Relaxed structures from a DFT study of an O vacancy near the interface of amorphous SiO2 on rutile SnO2(101)

They can include metastable forms and reference structures, such as a clean host or a free molecule. Learned potentials proposed many of the starting structures, and made any amorphous part.

A reaction's end (HO179Si40Sn50, charge +1), relaxed in HSE06:
270
Lattice="12.4198 0 0 1.6496 10.9909 0 0 0 26.076" pbc="T T T"
O 2.267 5.259 0.011
O 5.005 1.421 0.264
O 7.285 2.325 0.266
O 8.566 7.956 0.357
O 6.009 6.507 0.455
O 2.19 0.222 0.583
Sn 0.313 1.333 0.748
O 10.821 8.821 0.723
O 13.884 10.339 0.835
Sn 1.179 6.459 1.083
Sn 6.652 8.217 1.177
Sn 6.752 0.513 1.268
Sn 3.245 1.772 1.315
Sn 8.52 3.736 1.308
Sn 5.104 5.048 1.303
Sn 10.165 6.912 1.251
Sn 3.245 9.415 1.255
Sn 11.979 10.395 1.352
O 10.912 1.287 1.867
O 3.836 3.55 2.059
O 6.697 4.142 2.135
O 8.995 5.542 2.099
O 11.883 6.337 2.054
O 2.032 7.922 2.062
O 4.849 8.59 2.113
O 7.289 10.025 2.089
O 10.145 10.885 2.165
O 1.327 2.015 2.311
O 1.599 5.234 2.942
O 6.229 1.409 3.032
O 8.698 2.768 3.022
O 4.411 5.862 3.034
O 3.504 0.79 3.099
O 11.418 3.687 3.078
O 6.931 7.355 3.081
O 9.719 7.938 3.055
O 12.21 9.481 3.127
O 2.74 10.159 3.193
Sn 10.529 2.113 3.81
Sn 6.86 3.178 3.929
Sn 3.238 4.371 3.851
Sn 12.197 5.316 3.858
Sn 8.595 6.501 3.944
Sn 5.08 7.631 3.905
Sn 1.533 8.702 3.936
Sn 10.336 9.764 3.918
Sn 6.793 10.875 3.914
Sn 1.642 0.982 3.995
O 9.348 0.59 4.705
O 12.144 1.212 4.73
O 4.977 3.481 4.701
O 7.475 4.977 4.744
O 10.319 5.718 4.744
O 12.786 7.178 4.699
O 3.205 7.835 4.727
O 8.483 10.041 4.739
O 2.193 2.834 4.757
O 5.639 9.413 4.768
O 4.652 0.74 5.734
O 7.098 2.263 5.723
O 9.954 2.923 5.681
O 12.439 4.496 5.74
O 2.833 5.16 5.715
O 5.304 6.686 5.718
O 8.1 7.338 5.746
O 10.586 8.855 5.74
O 1.843 0.11 5.815
O 13.449 9.503 5.762
Sn 8.829 1.432 6.507
Sn 5.214 2.559 6.534
Sn 10.55 4.71 6.497
Sn 3.445 6.946 6.543
Sn 12.281 7.986 6.518
Sn 12.369 0.327 6.57
Sn 1.697 3.663 6.559
Sn 6.969 5.829 6.557
Sn 8.717 9.119 6.574
Sn 5.178 10.237 6.608
O 8.687 5.005 7.343
O 10.505 0.575 7.38
O 0.555 2.139 7.387
O 3.367 2.822 7.422
O 5.814 4.347 7.383
O 11.178 6.493 7.401
O 1.568 7.194 7.375
O 4.011 8.733 7.408
O 6.861 9.397 7.42
O 9.344 10.917 7.373
O 5.47 1.593 8.33
O 8.328 2.268 8.343
O 10.788 3.792 8.335
O 2.996 0.078 8.413
O 1.191 4.498 8.381
O 3.673 6.028 8.37
O 6.498 6.675 8.369
O 8.964 8.18 8.369
O 11.832 8.818 8.381
O 1.85 10.415 8.422
Sn 8.925 4.09 9.132
Sn 7.162 0.768 9.169
Sn 3.639 1.881 9.225
Sn 12.483 2.977 9.172
Sn 5.347 5.21 9.217
Sn 1.828 6.309 9.179
Sn 10.658 7.333 9.182
Sn 7.098 8.453 9.239
Sn 12.379 10.62 9.174
Sn 3.536 9.547 9.254
O 11.364 1.433 10.017
O 7.069 4.367 9.966
O 8.917 0.024 10.068
O 1.749 2.194 10.114
O 4.354 3.626 10.126
O 9.573 5.838 10.056
O 2.351 8.086 10.119
O 5.209 8.701 10.063
O 7.769 10.226 10.063
O 12.414 6.548 10.163
O 3.798 0.814 10.93
O 6.527 1.638 10.906
O 9.113 3.139 10.948
O 11.847 3.853 10.946
O 2.192 5.186 10.873
O 10.166 8.281 10.904
O 4.865 6.056 11.024
O 7.358 7.471 11.004
O 12.623 9.769 11.066
O 2.966 10.399 11.12
Sn 10.682 2.244 11.702
Sn 7.182 3.347 11.7
Sn 12.878 5.407 11.768
Sn 10.736 9.933 11.817
Sn 5.45 0.031 11.871
Sn 1.998 1.143 11.857
Sn 3.825 4.495 11.932
Sn 9.028 6.727 11.876
Sn 5.506 7.825 11.96
Sn 1.813 8.956 11.963
O 12.51 1.822 12.644
O 7.863 5.084 12.686
O 6.24 9.48 12.664
O 9.081 10.805 12.682
O 9.683 0.859 12.843
O 3.17 2.776 12.796
O 3.513 8.065 12.799
O 5.632 4.12 12.871
O 1.246 7.024 12.852
O 1.016 4.254 13.27
O 7.804 2.542 13.36
O 5.208 1.186 13.476
O 10.971 3.663 13.5
Si 8.14 1.022 13.573
O 3.383 5.495 13.57
O 5.984 6.761 13.586
O 11.051 9.164 13.621
O 2.544 0.616 13.683
Si 6.548 5.286 13.661
Si 2.732 6.919 13.709
Si 12.562 3.025 13.766
O 13.639 9.582 13.787
Si 3.76 1.67 13.952
H 9.98 6.832 13.962
Si 12.286 9.401 14.639
Si 10.63 4.675 14.747
O 10.332 6.361 14.796
O 7.898 0.763 15.127
O 12.661 2.328 15.181
O 6.911 4.88 15.185
O 2.619 7.343 15.255
O 12.104 4.795 15.369
O 3.837 2.171 15.49
O 9.425 4.017 15.468
O 12.161 8.064 15.634
O 12.066 10.565 15.748
Si 8.018 4.347 16.222
Si 10.961 7.236 16.232
Si 7.458 1.334 16.584
Si 12.378 2.172 16.772
O 7.673 2.922 16.837
Si 2.728 6.868 16.793
O 5.882 1.112 16.883
Si 4.562 2.073 16.944
Si 12.587 5.061 16.918
O 9.661 7.843 16.911
O 10.872 1.711 17.069
O 1.537 5.808 17.081
O 4.039 5.978 17.058
Si 10.106 0.277 17.172
O 1.046 1.124 17.242
O 5.043 3.571 17.347
O 8.399 5.505 17.265
O 11.412 6.111 17.3
O 8.535 0.538 17.497
O 12.568 3.599 17.55
O 2.611 8.146 17.785
O 3.516 1.504 18.045
Si 8.79 6.91 17.965
Si 4.707 4.948 18.108
O 7.506 7.802 18.247
O 12.346 10.438 18.422
Si 2.045 1.004 18.503
O 5.045 8.27 18.504
O 5.96 5.758 18.745
Si 3.6 8.839 18.892
O 3.682 10.435 18.863
Si 6.203 7.338 19.067
O 9.547 6.62 19.341
O 3.773 4.544 19.351
O 1.432 1.932 19.688
Si 12.417 10.534 20.038
O 3.226 8.421 20.393
O 12.064 0.371 20.52
O 9.472 0.319 20.615
O 6.386 7.573 20.642
O 12.502 9.037 20.591
Si 0.35 1.766 20.903
Si 9.774 6.335 20.914
Si 3.857 4.563 20.96
O 11.665 2.939 21.189
O 9.781 4.756 21.178
O 1.375 6.881 21.343
O 11.21 6.887 21.326
O 2.507 3.829 21.423
O 3.899 6.09 21.446
O 7.947 9.582 21.395
O 5.757 1.24 21.645
O 5.117 3.771 21.632
Si 2.91 7.351 21.56
Si 12.488 7.786 21.598
O 8.643 7.049 21.805
Si 7.411 8.085 21.777
Si 9.298 0.857 22.137
Si 10.426 3.578 22.06
O 9.259 2.464 22.201
O 1.205 1.728 22.284
Si 8.059 10.904 22.326
Si 5.167 2.439 22.563
O 7.948 0.215 22.715
Si 2.26 2.878 22.695
O 10.63 0.416 22.943
O 3.048 7.976 23.016
O 3.658 2.187 23.117
O 12.498 8.297 23.123
O 6.675 8.154 23.212
O 10.802 4.145 23.549
O 4.673 9.857 23.696
O 7.186 10.64 23.652
O 1.712 3.904 23.81
O 6.093 2.476 23.909
O 2.105 10.282 23.856
Si 3.264 9.165 24.079
Si 6.181 9.448 24.094
Si 11.53 0.069 24.225
O 10.292 8.463 24.418
Si 11.941 8.424 24.618
O 11.801 1.396 25.096
O 12.196 10.03 25.088
Si 10.775 4.456 25.15
Si 1.464 4.033 25.378
Si 5.858 2.601 25.497
O 10.325 5.931 25.596
O 12.721 7.429 25.607
O 3.246 8.536 25.562
O 5.128 3.99 25.723
O 12.308 4.239 25.719
Si 9.548 9.063 25.716
O 6.27 9.279 25.665
O 9.052 10.561 25.724
O 9.764 3.443 25.939
O 1.893 2.615 26.028
